Relaxed structures: Cs3NbAl2C3

Shear strain was applied to Cs3NbAl2C3 between [1-100] and [11-20]. The strain is the decrease of the right angle between them, in hundredths of a radian. Indices refer to the conventional cell of the ordered crystal (P-62m). On the hexagonal axes of the simpler crystal in which Al and Nb aren't told apart, [11-20] is of the type <10-10> and [1-100] is of the type <11-20>. Only the atoms relaxed in the strained cells.

Cs3NbAl2C3 (P-62m), +2.25% shear strain between [1-100] and [11-20], relaxed in PBE (GPAW):
{"group": "Pm", "cell": {"a": 6.122, "b": 6.235, "c": 6.182, "beta": 119.03}, "sites": [["Al", "1a", 0.3267, 0, 0.6644], ["Al", "1a", 0.6602, 0, 0.3315], ["C", "1a", 0.3298, 0, 0.3355], ["C", "1a", 0.6531, 0, 0.9968], ["C", "1a", 0.991, 0, 0.6586], ["Cs", "1b", 0.0183, 0.5, 0.3413], ["Cs", "1b", 0.3479, 0.5, 0.0063], ["Cs", "1b", 0.6798, 0.5, 0.6677], ["Nb", "1a", 0.9931, 0, 0.9979]]}

Cs3NbAl2C3 (P-62m), +4.5% shear strain between [1-100] and [11-20], relaxed in PBE (GPAW):
{"group": "Pm", "cell": {"a": 6.062, "b": 6.235, "c": 6.183, "beta": 118.05}, "sites": [["Al", "1a", 0.3234, 0, 0.6643], ["Al", "1a", 0.6572, 0, 0.3318], ["C", "1a", 0.325, 0, 0.3353], ["C", "1a", 0.6481, 0, 0.9955], ["C", "1a", 0.9853, 0, 0.6578], ["Cs", "1b", 0.0277, 0.5, 0.3432], ["Cs", "1b", 0.3557, 0.5, 0.007], ["Cs", "1b", 0.6876, 0.5, 0.6671], ["Nb", "1a", 0.9899, 0, 0.998]]}

Cs3NbAl2C3 (P-62m), +6.75% shear strain between [1-100] and [11-20], relaxed in PBE (GPAW):
{"group": "Pm", "cell": {"a": 6.002, "b": 6.235, "c": 6.185, "beta": 117.07}, "sites": [["Al", "1a", 0.3213, 0, 0.6638], ["Al", "1a", 0.6555, 0, 0.3317], ["C", "1a", 0.3215, 0, 0.3348], ["C", "1a", 0.6446, 0, 0.994], ["C", "1a", 0.9807, 0, 0.6567], ["Cs", "1b", 0.034, 0.5, 0.345], ["Cs", "1b", 0.3616, 0.5, 0.0084], ["Cs", "1b", 0.6929, 0.5, 0.6677], ["Nb", "1a", 0.988, 0, 0.9978]]}
